Relaxed structures from a DFT study of one added water molecule (whole or as two hydroxyls) in amorphous Ga-Zn oxide (Ga:Zn = 1:5)

They can include metastable forms and reference structures, such as a clean host or a free molecule. Learned potentials proposed many of the starting structures, and made any amorphous part.

A periodic cell (Ga12H2O79Zn60), relaxed in r2SCAN:
153
Lattice="12.3414 0 0 0 12.3414 0 0 0 12.3414" pbc="T T T"
Zn 3.488 7.566 -0.001
Zn 2.056 2.359 0.281
Zn 3.178 10.22 0.299
Ga 0.273 11.723 0.305
Zn 6.412 2.505 0.465
O 0.736 3.848 0.515
O 8.388 2.175 0.643
O 5.263 3.986 0.729
Zn 6.449 10.833 0.657
O 4.575 11.543 0.778
Zn 11.883 8.458 0.866
O 0.65 1.067 0.99
Ga 1.51 5.488 0.976
Zn 8.608 8.193 0.983
Zn 9.096 3.972 1.25
O 0.196 6.696 1.405
O 6.783 8.992 1.366
O 10.124 0.262 1.469
Ga 6.187 7.226 1.483
O 2.855 8.72 1.475
O 0.076 10.293 1.458
O 7.857 6.463 1.607
Zn 12.019 2.597 1.754
O 10.147 8.838 1.922
O 7.786 11.431 1.994
Ga 8.265 0.927 2.104
O 2.723 2.427 2.22
Zn 4.52 4.826 2.219
Zn 9.822 10.773 2.167
O 6.508 1.711 2.374
H 2.389 3.343 2.367
O 10.808 3.866 2.403
O 2.522 5.058 2.489
Zn 1.502 9.81 2.627
Zn 11.51 5.671 2.677
Zn 4.18 11.606 2.722
Zn 1.617 0.851 2.785
H 5.726 1.232 2.8
O 4.938 6.8 2.752
O 8.17 3.992 3.105
Zn 3.871 8.412 3.189
Zn 6.985 9.988 3.206
Zn 10.87 0.651 3.343
O 2.269 11.531 3.301
Zn 8.191 5.909 3.433
O 5.016 10.005 3.49
O 0.081 1.685 3.616
O 4.579 0.841 3.738
O 9.005 1.376 3.781
Ga 10.023 8.268 3.753
O 5.025 4.051 3.922
O 10.101 6.396 3.857
Zn 3.81 2.552 4.005
Zn 6.721 3.061 4.001
Zn 9.708 3.221 3.967
O 10.233 11.346 4.049
O 8.346 8.89 4.107
Ga 2.189 5.209 4.338
O 2.257 9.013 4.253
O 0.443 5.861 4.407
Zn 5.215 5.936 4.687
O 11.484 8.782 4.697
Zn 0.787 7.81 4.845
O 7.055 6.123 4.935
O 2.312 3.453 5.037
Zn 0.39 2.744 5.189
O 3.407 6.232 5.218
Zn 2.359 10.914 5.207
O 6.951 11.238 5.168
Zn 8.719 12.236 5.157
Zn 5.551 0.386 5.321
O 10.864 3.381 5.484
Zn 11.026 5.444 5.491
Zn 5.162 10.192 5.46
Zn 11.22 10.536 5.502
O 6.317 2.119 5.728
Zn 8.017 9.674 5.849
O 5.185 8.464 6.126
O 3.977 11.603 6.228
O 0.663 11.075 6.277
Zn 3.395 7.845 6.386
Ga 7.684 6.508 6.572
O 9.365 5.789 6.734
O 1.488 7.937 6.673
O 9.613 10.601 6.66
O 8.75 0.988 6.814
O 0.898 2.245 7.02
Zn 10.251 2.21 6.96
Zn 2.713 3.178 7.017
O 7.949 8.257 7.189
Ga 7.124 1.74 7.336
O 12.009 5.319 7.309
Zn 0.516 0.328 7.381
Zn 0.615 9.484 7.501
Zn 1.302 6.3 7.623
O 6.283 5.974 7.71
Zn 5.834 8.08 7.898
Zn 9.641 8.969 7.87
Zn 4.323 0.146 7.997
O 11.075 0.713 8.073
O 2.56 4.845 8.073
O 6.234 0.398 8.246
Zn 0.041 3.539 8.208
Ga 10.343 5.337 8.175
O 3.645 2.031 8.313
Zn 4.34 5.62 8.274
O 3.894 7.487 8.348
O 11.436 8.544 8.285
Zn 9.435 11.942 8.256
O 10.368 3.519 8.483
O 7.553 2.95 8.658
Zn 6.847 4.64 9.037
O 1.578 9.856 9.112
O 1.168 0.42 9.298
O 9.373 10.24 9.385
Zn 2.648 8.306 9.533
Zn 2.083 2.106 9.607
O 1.197 6.88 9.608
O 6.308 8.685 9.64
Zn 9.191 2.481 9.684
O 10.522 6.271 9.745
O 4.929 4.51 9.811
Ga 11.866 7.6 9.796
O 3.958 11.645 9.809
Zn 11.648 0.886 9.939
Zn 4.787 2.576 9.881
O 0.799 3.619 10.001
Ga 2.117 11.324 9.987
Zn 6.961 0.309 10.098
O 8.859 0.601 10.089
Zn 1.983 5.145 10.114
Zn 5.067 10.047 10.299
Zn 7.906 9.593 10.365
O 7.649 5.564 10.484
Zn 10.817 10.142 10.586
Zn 6.649 7.183 10.779
O 10.765 2.254 11.003
Ga 9.243 6.164 11.133
O 3.593 9.046 11.086
O 6.68 10.937 11.095
O 5.864 1.559 11.155
O 3.18 1.991 11.204
O 11.605 8.586 11.304
O 11.347 11.8 11.316
O 8.581 7.926 11.413
Zn 11.623 3.894 11.452
Zn 4.299 0.419 11.608
Zn 4.747 5.031 11.632
O 1.909 11.418 11.816
O 2.708 5.776 11.898
Zn 9.708 0.879 11.951
O 10.084 4.956 12.196
O 5.346 6.871 12.192

A periodic cell (Ga12H2O79Zn60), relaxed in HSE06:
153
Lattice="12.3414 0 0 0 12.3414 0 0 0 12.3414" pbc="T T T"
Zn 3.495 7.569 0.006
Zn 2.052 2.349 0.285
Zn 3.179 10.218 0.283
Ga 0.279 11.713 0.299
Zn 6.404 2.505 0.468
O 0.738 3.848 0.51
O 8.384 2.18 0.648
O 5.258 3.988 0.728
Zn 6.439 10.827 0.657
O 4.568 11.539 0.778
Zn 11.882 8.457 0.856
O 0.647 1.053 0.99
Ga 1.511 5.484 0.976
Zn 8.605 8.182 0.992
Zn 9.104 3.97 1.251
O 0.204 6.693 1.405
O 6.784 8.991 1.371
O 0.104 10.281 1.444
O 10.108 0.252 1.463
Ga 6.188 7.23 1.489
O 2.867 8.729 1.476
O 7.849 6.468 1.622
Zn 12.047 2.613 1.767
O 10.147 8.844 1.919
O 7.772 11.439 1.995
Ga 8.262 0.931 2.102
O 2.707 2.429 2.223
Zn 4.517 4.83 2.218
Zn 9.781 10.773 2.183
O 6.509 1.712 2.373
H 2.389 3.348 2.366
O 10.814 3.873 2.398
O 2.514 5.044 2.489
Zn 1.522 9.818 2.627
Zn 11.517 5.679 2.688
O 4.935 6.802 2.746
Zn 4.186 11.611 2.727
Zn 1.602 0.847 2.781
H 5.732 1.24 2.802
O 8.178 3.995 3.116
Zn 3.875 8.425 3.189
Zn 6.984 9.991 3.211
Zn 10.86 0.641 3.32
O 2.274 11.54 3.305
Zn 8.2 5.907 3.445
O 5.02 10.011 3.496
O 0.069 1.682 3.612
O 4.59 0.852 3.73
Ga 10.032 8.274 3.747
O 9.007 1.375 3.771
O 5.027 4.052 3.916
O 10.107 6.406 3.86
Zn 3.809 2.558 3.99
Zn 6.722 3.063 4
Zn 9.721 3.213 3.955
O 8.361 8.902 4.097
O 10.23 11.349 4.051
Ga 2.192 5.204 4.337
O 2.261 9.018 4.259
O 0.453 5.86 4.41
Zn 5.218 5.931 4.676
O 11.487 8.781 4.694
O 7.055 6.141 4.938
Zn 0.793 7.814 4.853
O 2.31 3.452 5.034
Zn 0.387 2.744 5.185
O 3.408 6.224 5.213
Zn 2.351 10.922 5.21
O 6.953 11.235 5.173
Zn 8.715 12.239 5.155
Zn 5.555 0.392 5.313
O 10.865 3.383 5.483
Zn 11.024 5.443 5.496
Zn 5.165 10.2 5.467
Zn 11.217 10.533 5.496
O 6.324 2.119 5.732
Zn 8.026 9.665 5.844
O 5.18 8.481 6.142
O 3.981 11.614 6.221
O 0.657 11.077 6.283
Zn 3.402 7.826 6.391
Ga 7.687 6.504 6.573
O 9.358 5.777 6.741
O 1.493 7.932 6.678
O 9.611 10.601 6.658
O 8.749 0.995 6.809
O 0.89 2.247 7.018
Zn 10.245 2.218 6.964
Zn 2.704 3.177 7.018
O 7.958 8.248 7.183
Ga 7.128 1.744 7.336
O 12.004 5.326 7.314
Zn 0.506 0.331 7.39
Zn 0.627 9.478 7.506
Zn 1.302 6.298 7.63
O 6.287 5.966 7.704
Zn 5.836 8.06 7.9
Zn 9.642 8.983 7.873
Zn 4.329 0.15 7.997
O 11.068 0.717 8.077
O 2.559 4.84 8.074
O 6.238 0.408 8.245
Zn 0.042 3.548 8.207
Ga 10.341 5.333 8.174
Zn 9.431 11.944 8.25
O 3.639 2.03 8.313
Zn 4.34 5.611 8.284
O 11.437 8.559 8.299
O 3.891 7.473 8.352
O 10.372 3.522 8.485
O 7.561 2.957 8.646
Zn 6.845 4.639 9.043
O 1.593 9.858 9.108
O 1.164 0.413 9.299
O 9.368 10.243 9.389
Zn 2.646 8.302 9.532
Zn 2.08 2.095 9.605
O 1.189 6.877 9.611
O 6.31 8.68 9.637
Zn 9.191 2.478 9.681
O 10.513 6.275 9.734
O 4.931 4.505 9.819
Ga 11.861 7.595 9.792
O 3.956 11.638 9.803
Zn 11.637 0.872 9.943
Zn 4.771 2.573 9.891
O 0.802 3.615 9.997
Ga 2.119 11.324 9.982
Zn 6.957 0.312 10.102
O 8.854 0.604 10.092
Zn 1.972 5.146 10.117
Zn 5.069 10.04 10.295
Zn 7.9 9.593 10.361
O 7.653 5.571 10.479
Zn 10.824 10.137 10.575
Zn 6.659 7.19 10.792
O 10.764 2.25 11.004
Ga 9.243 6.166 11.124
O 3.598 9.037 11.083
O 6.675 10.934 11.096
O 5.856 1.556 11.16
O 3.171 1.982 11.205
O 11.598 8.575 11.296
O 11.354 11.788 11.316
Zn 11.618 3.89 11.448
O 8.583 7.923 11.42
Zn 4.297 0.41 11.6
Zn 4.75 5.042 11.637
O 1.909 11.414 11.804
O 2.705 5.781 11.904
Zn 9.706 0.884 11.952
O 10.08 4.96 12.185
O 5.353 6.874 12.201

A periodic cell (Ga12O78Zn60), relaxed in r2SCAN:
150
Lattice="12.3414 0 0 0 12.3414 0 0 0 12.3414" pbc="T T T"
Zn 3.501 7.568 0.051
Zn 6.524 2.519 0.182
Ga 0.345 11.767 0.231
Zn 3.226 10.229 0.27
Zn 2.173 2.42 0.378
O 0.757 3.863 0.516
Zn 6.401 10.918 0.618
O 5.375 3.89 0.664
O 4.527 11.599 0.738
O 8.277 2.108 0.803
Zn 11.939 8.366 0.814
O 0.657 1.078 0.97
Ga 1.558 5.479 1
Zn 8.65 8.255 1.002
Zn 9.097 3.923 1.29
O 6.864 9.099 1.339
O 10.051 0.044 1.398
O 0.194 6.642 1.399
O 0.061 10.329 1.419
Ga 6.208 7.326 1.548
O 2.826 8.769 1.46
O 7.87 6.533 1.644
Zn 12.137 2.658 1.801
O 10.258 8.725 1.947
Ga 8.438 0.767 2.102
Zn 4.169 4.043 2.075
O 7.214 11.792 2.143
O 2.924 2.389 2.165
Zn 10.546 10.648 2.185
O 10.792 3.826 2.422
O 2.627 5.232 2.47
Zn 1.554 9.893 2.588
Zn 1.78 0.925 2.711
Zn 11.522 5.638 2.7
Zn 4.316 11.807 2.707
O 5.032 7.117 2.882
O 8.134 3.929 3.132
Zn 3.879 8.599 3.214
Zn 6.988 10.073 3.188
O 2.337 11.576 3.276
Zn 10.976 0.683 3.433
Zn 8.191 5.885 3.41
O 5.03 10.162 3.524
O 0.18 1.704 3.587
O 4.763 0.945 3.8
O 9.073 1.282 3.781
Ga 10 8.201 3.777
O 4.931 4.061 3.869
O 10.082 6.33 3.888
Zn 9.677 3.177 3.988
O 10.445 11.32 4.027
Zn 3.751 2.481 4.08
O 8.32 8.863 4.055
O 2.203 9.051 4.233
Ga 2.241 5.218 4.291
Zn 6.715 3.618 4.433
O 0.458 5.824 4.389
Zn 5.124 5.989 4.452
Zn 0.809 7.781 4.83
O 11.446 8.686 4.757
Zn 6.107 0.582 4.999
O 7.01 5.769 4.958
O 2.316 3.474 5.051
Zn 0.423 2.766 5.175
Zn 2.322 10.931 5.185
O 7.055 11.257 5.175
Zn 8.892 12.117 5.234
O 3.397 6.234 5.272
O 10.873 3.332 5.477
Zn 11.042 5.404 5.497
Zn 5.106 10.396 5.493
Zn 11.262 10.441 5.554
O 6.465 2.297 5.815
Zn 7.931 9.576 5.817
O 5.244 8.611 6.129
O 0.638 11.053 6.3
O 3.781 11.513 6.334
Zn 3.46 7.895 6.352
Ga 7.656 6.378 6.558
O 9.575 10.575 6.595
O 9.335 5.663 6.738
O 1.523 7.935 6.658
O 8.789 0.971 6.841
O 0.897 2.242 7.013
Zn 10.306 2.182 6.986
Zn 2.728 3.181 7.006
O 7.984 8.146 7.115
O 12.006 5.333 7.312
Zn 0.549 0.321 7.367
Ga 7.189 1.759 7.408
Zn 0.663 9.457 7.51
Zn 1.345 6.292 7.592
O 6.279 5.95 7.739
Zn 9.633 8.929 7.825
Zn 4.321 0.158 7.907
Zn 5.855 8.084 7.876
O 11.098 0.666 8.083
O 2.559 4.826 8.096
O 6.242 0.392 8.19
Zn 0.089 3.563 8.201
Ga 10.338 5.289 8.185
O 3.646 2.038 8.297
Zn 4.335 5.623 8.272
O 3.913 7.498 8.319
O 11.434 8.57 8.312
Zn 9.453 11.913 8.261
O 10.417 3.477 8.514
O 7.602 2.96 8.739
Zn 6.836 4.64 9.094
O 1.558 9.819 9.155
O 1.202 0.415 9.279
O 9.386 10.21 9.345
Zn 2.67 8.281 9.538
Zn 2.082 2.113 9.607
O 1.211 6.852 9.591
O 6.352 8.659 9.627
Zn 9.228 2.459 9.734
O 10.499 6.248 9.745
O 4.921 4.54 9.847
Ga 11.875 7.548 9.776
O 3.995 11.637 9.777
Zn 11.699 0.903 9.923
Zn 4.749 2.609 9.852
Ga 2.162 11.311 9.935
Zn 6.944 0.236 10.022
O 0.784 3.612 10.014
O 8.847 0.561 10.095
Zn 1.999 5.127 10.134
Zn 5.09 10.026 10.264
Zn 7.949 9.562 10.384
Zn 10.914 10.095 10.458
O 7.617 5.551 10.562
Zn 6.646 7.198 10.83
O 5.861 1.521 11.035
O 10.751 2.183 11.061
O 3.637 9.015 11.082
O 6.708 10.911 11.072
O 3.18 2.04 11.192
Ga 9.236 6.137 11.16
O 11.643 8.555 11.28
O 11.396 11.755 11.255
O 8.616 7.914 11.436
Zn 11.634 3.836 11.478
Zn 4.254 0.441 11.563
Zn 4.78 5.077 11.689
O 1.948 11.41 11.766
Zn 9.761 0.658 11.874
O 2.746 5.767 11.899
O 10.044 4.872 12.191
O 5.369 6.897 12.27

A periodic cell (Ga12H2O79Zn60), relaxed in r2SCAN:
153
Lattice="12.3414 0 0 0 12.3414 0 0 0 12.3414" pbc="T T T"
Zn 3.466 7.547 0
Zn 6.289 2.616 0.316
Zn 3.131 10.212 0.299
Ga 0.216 11.659 0.274
O 0.887 3.807 0.507
Zn 2.846 2.828 0.563
Zn 6.36 10.943 0.619
O 4.46 11.551 0.747
O 4.828 3.793 0.772
Zn 11.875 8.283 0.805
O 8.047 2.205 0.89
Zn 8.642 8.205 0.949
Ga 1.529 5.476 0.997
O 9.534 11.996 1.091
Zn 9.195 3.788 1.316
O 6.859 9.113 1.319
O 12.338 0.696 1.449
O 0.148 6.589 1.407
O 2.787 8.698 1.447
O 12.332 10.167 1.416
Ga 6.213 7.371 1.491
O 7.822 6.511 1.653
O 10.2 8.627 1.946
Ga 8.281 0.72 1.992
Zn 0.264 2.719 2.052
Zn 10.412 10.569 2.082
O 6.923 11.876 2.234
O 2.377 2.299 2.29
Zn 4.534 4.987 2.329
O 10.936 3.725 2.416
O 2.598 5.305 2.486
Zn 1.454 9.76 2.615
Zn 11.494 5.58 2.717
Zn 4.319 11.731 2.73
Zn 1.563 0.643 2.845
O 5.008 6.946 2.801
Zn 11.05 0.598 3.082
O 8.227 3.929 3.209
Zn 3.797 8.513 3.158
Zn 6.977 10.092 3.174
O 2.354 11.382 3.289
Zn 8.211 5.873 3.412
O 5.006 10.014 3.519
O 9.149 1.224 3.568
O 4.579 0.933 3.81
O 0.15 1.579 3.848
Zn 3.623 2.58 3.781
Ga 9.971 8.189 3.78
Zn 9.8 3.063 3.949
O 4.934 4.034 3.925
O 10.076 6.323 3.898
O 10.43 11.296 3.899
O 8.286 8.874 4.04
Ga 2.216 5.25 4.316
O 2.168 8.927 4.251
Zn 6.737 3.642 4.373
O 0.427 5.834 4.416
Zn 5.291 6.674 4.783
O 11.394 8.697 4.782
Zn 5.986 0.584 4.942
Zn 0.721 7.751 4.877
O 2.26 3.531 5.029
O 7.024 5.867 4.986
Zn 8.919 12.165 5.072
O 3.431 6.28 5.226
Zn 2.345 10.819 5.214
O 7.014 11.284 5.153
Zn 0.434 2.789 5.254
O 10.863 3.349 5.514
Zn 11.034 5.382 5.513
Zn 5.154 10.254 5.476
Zn 11.287 10.514 5.456
H 4.555 4.312 5.638
O 6.444 2.289 5.819
Zn 8.011 9.656 5.789
O 5.214 8.371 6.015
O 0.651 11.031 6.3
H 5.342 3.248 6.431
Zn 3.329 7.866 6.415
O 3.829 11.293 6.397
O 9.621 10.596 6.548
O 4.646 3.973 6.569
Ga 7.721 6.413 6.6
O 8.796 0.953 6.723
O 1.423 7.915 6.719
O 9.378 5.697 6.756
Zn 10.319 2.156 6.976
Zn 2.777 3.15 7.032
O 0.948 2.228 7.069
O 7.969 8.211 7.084
O 11.995 5.304 7.348
Zn 0.565 0.321 7.36
Ga 7.221 1.676 7.392
Zn 0.618 9.484 7.555
Zn 1.315 6.258 7.651
O 6.393 6.003 7.832
Zn 9.623 8.943 7.805
Zn 4.288 0.078 7.93
Zn 5.825 7.996 7.884
O 11.096 0.638 8.056
O 6.215 0.368 8.198
Zn 0.114 3.54 8.229
O 2.471 4.786 8.197
Ga 10.333 5.225 8.205
Zn 4.339 5.478 8.178
Zn 9.44 11.891 8.191
O 3.894 7.402 8.304
O 3.598 1.91 8.378
O 11.399 8.664 8.447
O 10.414 3.424 8.527
O 7.606 2.924 8.692
Zn 6.847 4.59 9.116
O 1.576 9.801 9.175
O 1.179 0.383 9.302
O 9.305 10.2 9.314
Zn 2.657 8.233 9.527
O 1.168 6.838 9.636
O 6.293 8.619 9.639
Zn 2.052 2.077 9.695
Zn 9.211 2.438 9.746
O 10.427 6.217 9.745
Zn 4.737 2.534 9.841
O 4.935 4.475 9.836
Ga 11.821 7.483 9.817
O 3.958 11.609 9.841
Zn 11.687 0.884 9.905
O 8.795 0.525 9.952
Ga 2.115 11.294 10.002
Zn 6.891 0.243 10.053
O 0.727 3.538 10.067
Zn 1.921 5.077 10.154
Zn 5.06 10.002 10.299
Zn 10.931 10.013 10.303
Zn 7.907 9.528 10.372
O 7.573 5.419 10.674
Zn 6.639 7.115 10.787
O 5.848 1.532 11.12
O 10.68 2.074 11.093
O 3.579 9.013 11.089
O 6.683 10.895 11.082
O 3.193 2.045 11.249
Ga 9.214 6.036 11.197
O 11.4 11.651 11.172
O 11.537 8.494 11.297
O 8.548 7.828 11.407
Zn 4.221 0.412 11.582
Zn 11.668 3.661 11.603
Zn 4.689 5.039 11.642
Zn 9.705 0.4 11.69
O 1.868 11.455 11.843
O 2.71 5.766 11.883
O 10.075 4.802 12.225
O 5.342 6.833 12.262

A periodic cell (Ga12H2O79Zn60), relaxed in HSE06:
153
Lattice="12.3414 0 0 0 12.3414 0 0 0 12.3414" pbc="T T T"
Zn 3.472 7.551 0.007
Zn 6.283 2.609 0.32
Zn 3.135 10.21 0.283
Ga 0.216 11.647 0.272
O 0.887 3.815 0.505
Zn 2.846 2.843 0.559
Zn 6.351 10.934 0.623
O 4.457 11.549 0.746
O 4.827 3.799 0.769
Zn 11.866 8.279 0.799
O 8.04 2.21 0.906
Ga 1.527 5.479 0.998
Zn 8.63 8.195 0.961
O 9.553 12.012 1.102
Zn 9.197 3.791 1.315
O 6.852 9.107 1.324
O 0.002 0.685 1.44
O 0.152 6.591 1.409
O 2.793 8.708 1.446
O 12.335 10.162 1.414
Ga 6.209 7.371 1.502
O 7.809 6.513 1.667
O 10.197 8.629 1.941
Ga 8.29 0.722 1.994
Zn 0.268 2.717 2.043
Zn 10.42 10.567 2.086
O 6.942 11.873 2.223
O 2.383 2.29 2.28
Zn 4.526 4.986 2.335
O 10.939 3.73 2.408
O 2.589 5.296 2.486
Zn 1.464 9.766 2.615
Zn 11.501 5.584 2.725
Zn 4.311 11.728 2.734
Zn 1.552 0.645 2.832
O 5.003 6.949 2.803
Zn 11.046 0.603 3.069
O 8.229 3.933 3.221
Zn 3.795 8.521 3.158
Zn 6.975 10.1 3.176
O 2.347 11.39 3.291
Zn 8.218 5.87 3.421
O 5.007 10.018 3.522
O 9.15 1.225 3.568
O 4.586 0.931 3.805
O 0.142 1.59 3.831
Zn 3.627 2.576 3.77
Ga 9.978 8.192 3.774
Zn 9.808 3.063 3.939
O 4.934 4.034 3.925
O 10.08 6.332 3.899
O 10.437 11.304 3.896
O 8.3 8.882 4.031
Ga 2.216 5.242 4.316
O 2.17 8.932 4.255
Zn 6.737 3.653 4.388
O 0.433 5.833 4.419
Zn 5.292 6.672 4.785
O 11.399 8.7 4.77
Zn 5.984 0.59 4.947
Zn 0.726 7.754 4.882
O 2.261 3.527 5.026
O 7.027 5.87 4.992
Zn 8.918 12.166 5.073
O 3.428 6.275 5.218
Zn 2.339 10.83 5.216
O 7.013 11.283 5.155
Zn 0.435 2.78 5.251
Zn 11.286 10.513 5.447
O 10.864 3.35 5.513
Zn 11.033 5.377 5.518
Zn 5.154 10.25 5.478
H 4.552 4.293 5.625
O 6.447 2.289 5.827
Zn 8.02 9.65 5.781
O 5.215 8.369 6.018
O 0.644 11.032 6.306
H 5.341 3.245 6.424
Zn 3.332 7.849 6.414
O 3.834 11.304 6.388
O 9.619 10.599 6.543
O 4.646 3.964 6.556
Ga 7.725 6.413 6.602
O 8.792 0.959 6.725
O 1.425 7.91 6.722
O 9.375 5.693 6.764
Zn 10.31 2.165 6.979
Zn 2.775 3.147 7.031
O 0.942 2.228 7.069
O 7.979 8.206 7.077
Zn 0.555 0.323 7.37
Ga 7.222 1.681 7.397
O 11.991 5.308 7.353
Zn 0.626 9.478 7.557
Zn 1.311 6.256 7.657
O 6.396 5.995 7.824
Zn 9.623 8.961 7.805
Zn 4.295 0.079 7.933
Zn 5.822 7.976 7.887
O 11.089 0.643 8.06
O 6.221 0.374 8.2
Zn 0.115 3.545 8.227
O 2.467 4.782 8.198
Ga 10.334 5.224 8.205
Zn 4.336 5.468 8.181
Zn 9.435 11.897 8.19
O 3.891 7.392 8.303
O 3.595 1.909 8.379
O 10.415 3.429 8.528
O 11.4 8.672 8.456
O 7.609 2.928 8.688
Zn 6.844 4.591 9.12
O 1.588 9.803 9.17
O 1.176 0.376 9.307
O 9.302 10.204 9.317
Zn 2.654 8.23 9.525
O 1.16 6.838 9.637
O 6.294 8.615 9.635
Zn 2.052 2.067 9.696
Zn 9.214 2.434 9.744
O 10.426 6.22 9.738
O 4.936 4.475 9.842
Ga 11.817 7.483 9.813
O 3.952 11.603 9.84
Zn 11.681 0.872 9.906
Zn 4.723 2.536 9.852
O 8.794 0.528 9.963
Ga 2.115 11.291 10.001
Zn 6.891 0.247 10.058
O 0.731 3.535 10.063
Zn 1.912 5.08 10.153
Zn 5.062 9.998 10.297
Zn 10.934 10.007 10.298
Zn 7.901 9.53 10.365
O 7.58 5.43 10.664
Zn 6.648 7.124 10.803
O 5.841 1.531 11.125
O 10.686 2.074 11.092
O 3.584 9.004 11.084
O 6.678 10.893 11.083
Ga 9.215 6.041 11.187
O 11.401 11.643 11.174
O 3.189 2.037 11.252
O 11.536 8.486 11.29
O 8.553 7.828 11.414
Zn 4.22 0.405 11.576
Zn 11.667 3.664 11.596
Zn 4.686 5.05 11.647
Zn 9.72 0.407 11.695
O 1.859 11.441 11.836
O 2.705 5.773 11.887
O 10.069 4.808 12.215
O 5.346 6.837 12.271
